Relaxed structures from a DFT study of interstitial H near the interface of amorphous HfO2 on amorphous InGa3Zn2O8

They can include metastable forms and reference structures, such as a clean host or a free molecule. Learned potentials proposed many of the starting structures, and made any amorphous part.

A periodic cell (Ga30HHf40In10O160Zn20, charge -1), relaxed in r2SCAN:
261
Lattice="11 0 0 0 11 0 0 0 25.96" pbc="T T T"
O 6.286 8.367 0.004
Ga 0.836 4.862 0.198
O 0.586 1.326 0.355
Ga 1.795 9.329 0.568
O 4.486 5.743 0.743
O 4.317 10.977 0.655
O 0.574 7.975 0.774
O 3.442 8.447 0.937
Zn 4.746 1.889 0.986
O 10.231 5.827 0.968
In 9.69 2.446 1.09
O 7.625 9.979 1.334
Zn 7.233 0.862 1.735
O 1.792 5.486 1.707
O 7.142 5.843 1.715
Zn 7.054 7.957 1.791
In 9.716 9.842 1.831
O 0.936 10.344 1.905
Ga 1.35 1.265 2.113
O 3.104 2.005 2.139
O 6.215 2.593 2.138
Zn 5.685 4.554 2.136
Ga 4.484 9.758 2.099
Ga 0.467 6.757 2.278
O 9.017 7.791 2.317
O 0.526 2.998 2.374
O 9.281 0.878 2.486
Ga 8.849 5.617 2.548
In 3.437 6.738 2.53
O 8.886 3.73 2.59
Zn 2.565 3.809 2.678
O 5.225 8.058 2.876
O 5.71 0.051 3.05
O 1.651 7.86 3.158
O 4.179 4.82 3.367
O 3.23 10.194 3.362
O 10.543 5.785 3.587
Zn 3.964 0.993 3.681
Zn 7.548 2.863 3.658
Ga 1.423 9.663 3.72
Ga 0.091 4.03 3.884
O 10.27 9.649 3.963
O 1.139 0.738 4.063
O 8.074 6.117 4.275
In 10.062 0.785 4.52
In 9.076 7.954 4.504
Ga 6.716 10.718 4.53
O 1.831 4.132 4.563
Ga 5.547 7.94 4.713
O 7.158 8.963 4.685
O 3.323 6.732 4.853
O 8.005 1.038 4.961
O 6.469 3.678 4.97
O 10.199 2.929 5.058
Ga 3.374 4.931 5.18
O 3.656 1.887 5.292
Ga 7.138 5.243 5.575
O 1.566 9.319 5.58
O 5.903 6.578 5.862
O 4.383 8.855 5.875
Ga 2.714 7.981 6.02
O 5.911 0.311 6.086
In 1.892 1.115 6.059
Zn 5.073 2.86 6.095
O 9.748 7.875 6.472
O 10.765 0.252 6.563
Ga 7.544 1.132 6.83
Ga 10.482 3.334 6.829
O 4.066 4.453 6.835
Zn 0.055 9.26 6.78
Ga 4.747 10.263 7.01
O 8.046 5.049 7.174
O 10.625 5.101 7.227
O 1.056 2.52 7.377
O 3.098 10.959 7.444
O 6.393 2.432 7.495
O 9.121 2.249 7.601
Ga 9.206 6.499 7.604
Zn 5.738 7.436 7.551
O 2.102 7.414 7.678
O 8.287 10.746 7.912
O 5.854 9.333 8.096
Zn 0.984 5.858 8.243
Ga 9.973 0.579 8.261
O 7.618 7.355 8.395
In 7.768 3.619 8.733
O 0.52 9.872 8.707
Ga 4.226 4.677 8.765
Ga 7.606 9.198 8.826
O 4.608 6.59 8.919
Zn 5.426 1.717 8.975
Ga 2.365 10.383 9.037
Zn 1.804 2.607 9.104
O 3.794 2.891 9.18
O 10.346 6.885 9.156
Ga 2.874 7.313 9.448
O 2.381 5.417 9.574
O 6.031 4.527 9.667
O 3.472 9.055 9.68
O 4.703 0.365 10.011
O 7.159 1.95 9.997
Ga 10.845 8.709 10.03
O 2.054 0.828 10.087
O 9.939 0.981 10.078
O 9.065 9.254 10.137
O 9.027 4.206 10.306
In 6.424 6.531 10.274
O 6.551 8.801 10.484
Ga 9.658 5.908 10.618
O 1.376 7.809 10.648
O 0.893 3.168 10.685
Ga 4.941 9.702 10.668
Ga 8.317 0.912 10.988
Zn 0.558 0.585 11.216
In 3.716 1.861 11.252
O 8.251 6.833 11.257
Ga 1.777 4.664 11.374
Zn 6.629 3.093 11.593
O 3.508 4.033 11.667
O 0.041 5.436 11.721
Ga 8.058 8.767 11.711
O 5.05 6.79 11.862
O 0.198 9.684 11.884
H 5.373 1.972 12.041
In 10.094 3.211 11.966
O 7.828 10.653 12.221
O 8.207 2.145 12.454
Ga 4.611 5.168 12.529
Ga 1.185 8.101 12.533
O 4.752 9.632 12.463
O 2.769 0.94 12.883
O 10.896 1.397 12.861
O 6.218 4.341 12.949
O 2.173 6.438 12.931
Zn 5.731 8.113 13.222
O 1.344 3.811 13.286
O 7.633 8.25 13.408
O 10.64 7.497 13.468
Zn 10.375 10.448 13.456
Zn 3.474 10.266 13.668
O 9.744 4.242 13.803
Hf 0.288 5.584 13.861
Hf 1.547 2.026 14.033
Hf 7.423 0.828 14.079
O 2.163 8.726 14.101
O 4.282 5.296 14.407
Zn 8.939 7.463 14.569
O 5.757 2.104 14.691
O 8.935 10.712 14.746
Hf 3.182 6.969 14.752
Hf 5.787 4.1 14.989
O 4.926 8.012 14.979
O 0.543 10.851 15.061
O 8.477 2.174 15.311
O 6.134 10.677 15.288
O 1.666 5.689 15.403
O 3.012 2.481 15.468
O 7.369 5.126 15.581
O 10.081 6 15.617
O 3.34 10.637 15.575
O 0.383 2.283 15.704
Hf 9.165 4.122 15.796
Hf 9.958 0.899 16.09
Hf 4.608 1.088 16.092
O 7.936 7.931 16.178
Hf 1.576 9.523 16.155
Hf 6.161 8.917 16.448
O 2.683 7.718 16.636
O 10.995 8.165 16.71
O 5.433 3.981 17
Hf 1.822 3.05 17.119
O 10.956 4.167 17.066
Hf 0.683 6.264 17.088
O 5.465 7.214 17.544
O 10.126 10.431 17.496
O 5.928 1.238 17.62
O 8.44 4.306 17.706
Hf 9.135 8.543 17.743
Hf 6.848 5.666 17.784
O 3.493 1.947 17.88
O 9.511 1.872 17.877
O 7.501 9.759 17.913
O 2.165 10.139 17.907
O 2.18 4.868 18.029
O 4.962 9.719 17.998
O 1.041 1.83 18.526
Hf 3.675 8.117 18.455
O 8.236 6.886 18.679
Hf 5.272 2.895 18.784
Hf 10.043 3.682 18.894
O 10.743 5.804 18.912
O 1.639 7.555 19.006
Hf 6.382 10.97 19.232
Hf 10.041 0.449 19.251
Hf 2.651 0.561 19.306
O 6.057 4.819 19.404
O 10.122 8.488 19.554
O 3.823 6.495 19.692
O 6.9 2.133 19.793
Hf 1.762 5.657 19.928
O 4.602 0.964 19.996
O 3.225 9.448 20.12
O 8.341 10.844 20.142
O 0.754 10.835 20.169
O 0.707 3.935 20.331
O 8.831 4.557 20.253
O 4.183 3.473 20.43
Hf 9.447 6.532 20.44
O 9.835 2.119 20.461
Hf 0.958 8.816 20.529
O 6.124 9.783 20.965
O 2.336 1.655 21.133
Hf 4.724 5.348 21.18
Hf 7.607 3.279 21.284
O 0.389 6.828 21.277
O 8.039 7.714 21.32
Hf 0.527 2.328 21.54
O 2.638 5.616 21.755
Hf 8.091 9.654 21.821
Hf 4.347 9.068 21.878
O 10.258 9.518 21.94
Hf 4.19 2.031 21.995
O 6.62 4.917 21.977
O 5.286 7.203 22.023
O 2.256 8.467 22.182
O 6.208 2.155 22.495
O 9.119 5.73 22.457
O 4.186 10.984 22.527
O 4.217 3.986 22.905
Hf 7.223 6.689 22.945
O 8.676 2.839 22.951
O 0.437 3.504 23.138
Hf 1.601 6.781 23.086
O 0.417 0.947 23.232
O 7.217 8.708 23.511
O 8.655 10.778 23.514
Hf 10.642 10.171 23.761
Hf 9.61 4.418 23.899
O 3.139 1.728 24.037
O 0.261 8.209 23.959
O 4.277 8.934 24.028
Hf 7.082 2.198 24.4
O 3.08 6.376 24.409
O 0.285 5.803 24.526
O 5.77 5.962 24.466
Hf 3.895 10.87 24.566
O 6.05 0.315 24.659
Hf 1.237 2.205 24.666
O 8.467 6.511 24.729
Hf 4.118 4.488 24.795
O 1.911 10.272 24.97
O 8.003 3.91 25.096
Hf 7.464 9.972 25.164
O 5.396 3.002 25.399
Hf 10.154 7.366 25.414
Hf 4.609 7.455 25.38
O 10.642 3.51 25.535
O 2.301 3.842 25.48
O 9.573 9.416 25.543
Zn 7.153 5.469 25.819
O 8.178 1.265 25.884

A periodic cell (Ga30HHf40In10O160Zn20, net moment 1 μB), relaxed in r2SCAN:
261
Lattice="11 0 0 0 11 0 0 0 25.96" pbc="T T T"
Ga 0.854 4.856 0.215
O 0.582 1.304 0.318
Ga 1.811 9.328 0.556
O 4.296 10.987 0.639
O 4.49 5.74 0.734
O 0.623 7.95 0.751
O 3.459 8.458 0.925
Zn 4.757 1.891 0.991
O 10.252 5.824 0.952
In 9.671 2.469 1.065
O 7.654 9.977 1.335
Zn 7.252 0.874 1.735
O 1.806 5.497 1.717
O 7.145 5.875 1.704
Zn 7.073 7.978 1.788
In 9.739 9.858 1.827
O 0.958 10.347 1.887
Ga 1.345 1.284 2.077
O 3.103 2.015 2.114
O 6.222 2.616 2.138
Zn 5.697 4.569 2.13
Ga 4.483 9.772 2.087
O 0.523 3.023 2.317
Ga 0.474 6.775 2.278
O 9.051 7.796 2.297
O 9.288 0.899 2.463
Ga 8.85 5.64 2.539
In 3.438 6.754 2.527
O 8.882 3.755 2.566
Zn 2.585 3.815 2.665
O 5.223 8.073 2.86
O 5.717 0.067 2.989
O 1.655 7.886 3.151
O 4.191 4.839 3.362
O 3.256 10.205 3.383
O 10.54 5.808 3.577
Zn 3.983 1.019 3.659
Zn 7.556 2.894 3.663
Ga 1.436 9.695 3.707
Ga 0.082 4.046 3.83
O 1.131 0.776 4.019
O 10.272 9.676 3.963
O 8.059 6.14 4.258
In 10.055 0.817 4.499
O 1.817 4.13 4.534
In 9.072 7.973 4.483
Ga 6.728 10.736 4.466
Ga 5.542 7.962 4.691
O 7.152 8.984 4.661
O 3.311 6.748 4.841
O 7.996 1.062 4.934
O 10.153 2.976 5.005
O 6.508 3.678 5.026
Ga 3.358 4.939 5.149
O 3.664 1.97 5.234
Ga 7.111 5.293 5.563
O 1.563 9.357 5.564
O 5.892 6.627 5.866
O 4.398 8.833 5.95
O 5.874 0.343 5.989
In 1.879 1.255 5.986
Ga 2.687 8.001 5.986
Zn 5.07 2.889 6.107
O 9.718 7.922 6.459
O 10.768 0.337 6.556
Zn 10.998 9.335 6.694
Ga 7.482 1.145 6.785
Ga 10.408 3.423 6.762
O 4.053 4.495 6.81
Ga 4.692 10.365 6.953
O 8.005 5.126 7.181
O 10.565 5.173 7.234
O 1.027 2.678 7.267
O 3.054 0.071 7.401
Zn 5.641 7.621 7.493
O 9.087 2.32 7.582
O 6.318 2.374 7.552
Ga 9.151 6.576 7.596
O 2.057 7.483 7.659
O 8.256 10.816 7.901
Ga 9.935 0.643 8.239
Zn 0.957 5.929 8.192
O 5.766 9.545 8.17
O 7.548 7.488 8.343
In 7.709 3.647 8.649
Ga 4.215 4.747 8.698
O 0.397 9.847 8.664
Ga 7.535 9.312 8.828
O 4.567 6.707 8.886
Ga 2.21 10.379 8.887
Zn 1.693 2.727 8.979
Zn 5.403 1.79 9.136
O 3.724 2.949 9.129
O 10.265 6.89 9.194
Ga 2.856 7.424 9.395
O 2.378 5.495 9.537
O 6.003 4.62 9.557
O 3.416 9.202 9.634
O 1.879 0.82 9.947
Ga 10.752 8.674 9.994
O 9.899 1.044 10.086
O 7.136 2.096 10.107
In 6.413 6.629 10.127
O 8.989 9.327 10.153
O 8.89 4.196 10.429
O 4.767 0.617 10.457
O 6.467 8.863 10.493
O 1.355 7.826 10.601
Ga 9.602 5.901 10.667
Ga 4.862 9.816 10.687
O 1.127 3.186 10.754
Ga 8.264 0.94 10.988
In 3.281 2.002 11.076
Zn 0.464 0.437 11.163
O 8.197 6.863 11.243
Ga 1.84 4.888 11.315
Zn 7.378 3.55 11.524
O 3.483 4.04 11.688
O 0.014 5.361 11.694
Ga 7.985 8.813 11.7
O 5.304 6.618 11.914
O 0.109 9.612 11.863
In 10.361 3.089 12.071
O 7.651 10.712 12.216
O 4.559 9.387 12.425
O 8.392 2.105 12.501
Ga 4.652 5.093 12.511
Ga 1.174 8.066 12.484
H 5.546 2.869 12.819
O 2.156 6.353 12.794
O 3.082 1.115 12.918
O 0.167 1.268 12.93
O 5.979 3.735 12.876
Zn 5.752 8.057 13.207
O 1.242 3.728 13.407
O 10.653 7.447 13.444
O 7.647 8.301 13.418
Zn 10.38 10.396 13.469
Zn 3.457 10.283 13.607
O 9.612 4.259 13.719
Hf 0.221 5.519 13.85
O 2.162 8.665 14.045
Hf 7.454 0.807 14.084
Hf 1.806 2.021 14.151
O 4.296 5.281 14.32
Zn 9.023 7.578 14.551
Hf 3.159 6.951 14.686
O 8.892 10.675 14.741
O 5.739 1.921 14.859
O 4.939 7.905 14.962
O 0.331 10.527 15.136
O 6.175 10.497 15.239
O 8.577 2.129 15.307
Hf 5.229 3.811 15.326
O 1.635 5.726 15.324
O 3.055 10.877 15.412
O 3.2 2.888 15.503
O 7.005 4.848 15.549
O 10.007 5.916 15.586
Hf 8.873 4.148 15.671
O 0.713 1.916 15.849
Hf 9.996 0.829 16.107
O 8.021 7.84 16.185
Hf 1.556 9.42 16.177
Hf 4.751 0.587 16.289
Hf 6.208 8.738 16.386
O 2.717 7.68 16.59
O 10.969 8.07 16.774
O 10.961 4.026 16.965
Hf 0.597 6.127 17.031
Hf 1.887 2.982 17.206
O 5.226 4.031 17.26
O 4.769 9.803 17.479
O 5.486 7.212 17.619
O 9.996 10.384 17.554
O 6.062 1.204 17.707
O 8.415 4.311 17.65
Hf 9.107 8.489 17.819
O 3.525 1.778 17.872
O 9.567 1.838 17.88
Hf 6.798 5.586 17.898
O 2.132 10.094 17.907
O 2.142 4.858 17.989
O 7.373 9.608 18.009
Hf 3.657 8.092 18.431
O 1.073 1.775 18.648
O 8.184 6.827 18.733
Hf 10.059 3.65 18.839
Hf 5.277 2.782 18.907
O 10.728 5.767 18.869
O 1.683 7.566 19.052
Hf 10.172 0.466 19.265
Hf 6.568 0.014 19.353
Hf 2.71 0.478 19.352
O 6.13 4.713 19.534
O 3.841 6.415 19.647
O 10.109 8.4 19.598
O 6.984 2.091 19.867
Hf 1.787 5.656 19.912
O 4.687 0.938 20.012
O 3.474 9.441 20.028
O 8.844 4.504 20.203
O 0.836 10.741 20.192
O 8.469 10.819 20.164
O 0.733 3.934 20.283
O 9.889 2.106 20.473
O 4.163 3.436 20.469
Hf 9.447 6.461 20.456
Hf 0.9 8.75 20.574
O 6.225 9.797 21.004
O 2.381 1.605 21.141
Hf 4.722 5.325 21.22
Hf 7.635 3.309 21.333
O 0.392 6.758 21.288
O 8.09 7.684 21.354
Hf 0.585 2.353 21.524
O 2.655 5.596 21.744
Hf 4.415 9.055 21.872
Hf 8.18 9.623 21.865
O 6.614 4.904 22.047
O 5.318 7.191 22.003
O 10.321 9.48 21.972
Hf 4.199 2.023 22.066
O 2.316 8.43 22.102
O 9.11 5.647 22.425
O 6.215 2.157 22.511
O 4.216 10.966 22.524
O 4.22 3.99 22.933
O 8.68 2.833 22.989
Hf 7.249 6.672 22.962
O 0.459 3.514 23.124
Hf 1.64 6.762 23.093
O 0.451 0.954 23.213
O 7.268 8.697 23.528
O 8.723 10.763 23.526
Hf 10.721 10.174 23.797
Hf 9.626 4.415 23.929
O 3.161 1.714 24.032
O 0.324 8.198 23.957
O 4.294 8.915 24.017
Hf 7.085 2.194 24.418
O 3.116 6.374 24.4
O 0.317 5.792 24.516
O 5.804 5.971 24.482
Hf 3.909 10.847 24.562
O 6.063 0.301 24.651
Hf 1.25 2.21 24.656
O 8.524 6.454 24.702
Hf 4.135 4.497 24.832
O 1.904 10.255 24.938
O 8.046 3.873 25.163
Hf 7.504 9.989 25.173
O 5.412 3 25.401
Hf 10.194 7.36 25.408
Hf 4.642 7.46 25.391
O 10.676 3.501 25.526
O 2.321 3.836 25.489
O 9.623 9.405 25.545
Zn 7.187 5.454 25.823
O 8.184 1.226 25.87
O 6.309 8.386 25.956

A periodic cell (Ga30HHf40In10O160Zn20, charge +1), relaxed in r2SCAN:
261
Lattice="11 0 0 0 11 0 0 0 25.96" pbc="T T T"
O 6.265 8.396 0.014
Ga 0.857 4.847 0.194
O 0.616 1.334 0.384
Ga 1.797 9.364 0.555
O 4.503 5.74 0.745
O 4.275 10.989 0.673
O 0.482 8.094 0.853
O 3.429 8.456 0.918
Zn 4.76 1.891 0.978
O 10.264 5.841 0.956
In 9.727 2.437 1.09
O 7.687 9.96 1.323
Zn 7.272 0.847 1.719
O 1.817 5.516 1.684
O 7.165 5.857 1.712
Zn 7.062 7.968 1.781
In 9.78 9.803 1.818
O 1.045 10.378 1.951
Ga 1.398 1.299 2.125
O 6.201 2.622 2.146
Zn 5.685 4.576 2.07
Ga 4.489 9.77 2.099
O 3.151 2.032 2.18
Ga 0.496 6.782 2.277
O 9.005 7.778 2.343
O 0.587 3.039 2.386
O 9.331 0.856 2.467
Ga 8.883 5.619 2.525
In 3.457 6.766 2.458
O 8.903 3.729 2.559
Zn 2.612 3.845 2.704
O 5.217 8.074 2.868
O 5.766 0.054 2.998
O 1.704 7.854 3.173
O 4.221 4.899 3.39
O 3.344 10.165 3.497
Zn 7.535 2.887 3.604
O 10.576 5.808 3.57
Zn 4.057 1.018 3.688
Ga 1.504 9.665 3.731
Ga 0.141 4.074 3.882
O 10.297 9.637 3.99
O 1.16 0.765 4.069
O 8.158 6.048 4.296
In 10.068 0.794 4.488
In 9.041 7.949 4.489
Ga 6.728 10.64 4.488
O 1.875 4.258 4.588
Ga 5.433 7.868 4.719
O 7.079 8.876 4.721
O 8.006 0.964 4.94
O 3.464 6.902 4.891
O 10.223 2.961 5.032
O 6.618 3.549 5.112
Ga 3.442 5.05 5.171
O 3.696 1.968 5.265
Ga 7.206 5.191 5.56
O 1.614 9.343 5.602
O 5.865 6.418 5.731
O 5.872 0.227 6.019
In 1.895 1.276 5.986
Ga 2.742 8.037 6.117
Zn 5.063 2.918 6.15
O 4.557 8.699 6.375
O 9.722 7.902 6.457
O 10.779 0.328 6.555
Zn 10.983 9.33 6.645
Ga 7.449 1.145 6.751
Ga 10.418 3.396 6.796
O 4.037 4.51 6.862
Ga 4.707 10.395 7.127
O 1.035 2.651 7.313
O 10.496 5.14 7.299
O 7.906 5.207 7.297
O 3.002 0.054 7.393
Zn 5.636 7.229 7.42
O 9.063 2.317 7.575
O 6.307 2.352 7.568
Ga 9.095 6.626 7.621
O 2.005 7.434 7.694
O 8.256 10.781 7.812
Ga 9.901 0.625 8.198
Zn 0.916 5.877 8.222
O 7.385 7.679 8.218
In 7.674 3.611 8.692
O 0.348 9.83 8.665
O 5.675 10.474 8.707
Ga 4.191 4.658 8.779
O 4.529 6.669 8.902
Ga 7.427 9.439 8.86
Ga 2.143 10.344 8.859
Zn 1.767 2.639 8.997
Zn 5.431 1.586 9.153
O 3.784 2.822 9.194
O 10.177 6.914 9.215
Ga 2.82 7.377 9.418
O 2.355 5.442 9.547
O 3.408 9.178 9.535
O 5.981 4.622 9.566
O 1.99 0.753 9.995
O 9.911 1.023 10.028
Ga 10.695 8.68 10.016
O 7.113 2.048 10.134
In 6.333 6.619 10.18
O 8.922 9.378 10.155
O 8.855 4.162 10.441
O 6.417 8.809 10.449
O 1.33 7.815 10.587
Ga 4.831 9.787 10.587
Ga 9.554 5.87 10.687
O 1.2 3.148 10.764
O 4.841 0.716 10.906
Ga 8.317 0.944 11.005
Zn 0.481 0.412 11.112
O 8.148 6.869 11.189
In 3.191 2.101 11.252
Ga 1.855 4.877 11.381
H 5.568 0.783 11.545
Zn 7.309 3.506 11.608
O 3.557 4.111 11.66
O 10.982 5.299 11.677
Ga 7.926 8.83 11.681
O 0.073 9.586 11.839
O 5.118 6.715 11.88
In 10.333 3.128 12.063
O 7.482 10.757 12.162
O 4.537 9.412 12.344
O 8.427 2.091 12.496
Ga 4.762 5.097 12.541
Ga 1.137 8.032 12.485
O 0.047 1.258 12.798
O 2.106 6.319 12.805
O 2.898 0.981 12.952
O 6.23 4.103 12.981
Zn 5.704 8.098 13.197
O 1.273 3.678 13.363
O 10.592 7.396 13.391
O 7.614 8.311 13.38
Zn 10.422 10.402 13.475
Zn 3.469 10.209 13.633
O 9.7 4.208 13.809
Hf 0.256 5.512 13.882
O 2.119 8.63 14.027
Hf 7.413 0.802 14.113
Hf 1.586 1.899 14.151
O 4.306 5.266 14.376
Zn 8.942 7.487 14.536
O 5.729 2.023 14.709
Hf 3.183 6.946 14.715
O 8.95 10.686 14.699
O 4.918 7.978 14.955
O 0.563 10.821 15.043
Hf 5.72 4.017 15.066
O 8.47 2.141 15.342
O 6.139 10.618 15.273
O 1.665 5.691 15.365
O 3.049 2.462 15.514
O 3.3 10.589 15.519
O 7.313 5.065 15.59
O 10.072 5.961 15.61
O 0.411 2.194 15.788
Hf 9.121 4.104 15.814
Hf 9.945 0.861 16.114
Hf 4.602 0.992 16.129
O 7.96 7.904 16.146
Hf 1.564 9.473 16.176
Hf 6.169 8.866 16.441
O 2.711 7.702 16.596
O 10.995 8.119 16.698
O 5.394 3.942 17.039
O 10.953 4.133 17.056
Hf 0.679 6.213 17.089
Hf 1.832 3.007 17.173
O 5.474 7.186 17.541
O 10.129 10.391 17.494
O 5.949 1.209 17.617
O 8.431 4.277 17.72
Hf 9.135 8.501 17.748
Hf 6.843 5.63 17.817
O 9.515 1.839 17.885
O 3.493 1.876 17.899
O 4.937 9.718 17.923
O 7.493 9.705 17.905
O 2.141 10.126 17.896
O 2.181 4.847 18.017
Hf 3.683 8.086 18.447
O 1.04 1.809 18.581
O 8.23 6.856 18.681
Hf 5.273 2.843 18.817
Hf 10.053 3.656 18.906
O 10.743 5.778 18.907
O 1.652 7.527 18.983
Hf 6.405 10.945 19.229
Hf 10.063 0.424 19.26
Hf 2.669 0.515 19.337
O 6.068 4.773 19.427
O 10.131 8.45 19.546
O 3.836 6.466 19.681
O 6.916 2.098 19.801
Hf 1.775 5.636 19.932
O 4.626 0.939 19.999
O 3.249 9.43 20.093
O 8.355 10.811 20.125
O 0.767 10.797 20.183
O 0.72 3.917 20.328
O 8.848 4.535 20.267
O 4.177 3.448 20.438
O 9.85 2.091 20.462
Hf 9.455 6.509 20.453
Hf 0.961 8.782 20.522
O 6.13 9.751 20.934
O 2.356 1.615 21.143
Hf 4.736 5.328 21.189
Hf 7.611 3.259 21.291
O 0.403 6.799 21.271
O 8.045 7.692 21.321
Hf 0.549 2.302 21.536
O 2.653 5.598 21.753
Hf 8.092 9.635 21.816
Hf 4.361 9.05 21.872
O 10.259 9.475 21.938
Hf 4.204 2.016 22.01
O 6.635 4.905 21.987
O 5.285 7.184 22.024
O 2.275 8.444 22.154
O 6.221 2.144 22.506
O 9.134 5.727 22.482
O 4.218 10.968 22.527
O 8.701 2.811 22.939
O 4.235 3.977 22.906
Hf 7.228 6.682 22.952
O 0.474 3.483 23.132
Hf 1.622 6.768 23.085
O 0.419 0.94 23.232
O 7.175 8.716 23.49
O 8.656 10.768 23.495
Hf 10.65 10.158 23.745
Hf 9.653 4.378 23.869
O 3.164 1.722 24.027
O 0.324 8.21 23.978
O 4.261 8.925 24.021
Hf 7.099 2.205 24.407
O 3.089 6.358 24.415
O 0.302 5.794 24.52
O 5.78 5.964 24.473
Hf 3.917 10.865 24.563
O 6.06 0.317 24.697
Hf 1.262 2.178 24.669
O 8.454 6.61 24.745
Hf 4.13 4.48 24.791
O 8.02 3.942 25.05
O 1.912 10.306 24.959
Hf 7.482 9.956 25.151
O 5.418 3.008 25.407
Hf 10.178 7.36 25.399
Hf 4.619 7.457 25.359
O 10.663 3.499 25.529
O 2.32 3.822 25.485
O 9.586 9.421 25.507
Zn 7.195 5.491 25.81
O 8.196 1.293 25.896
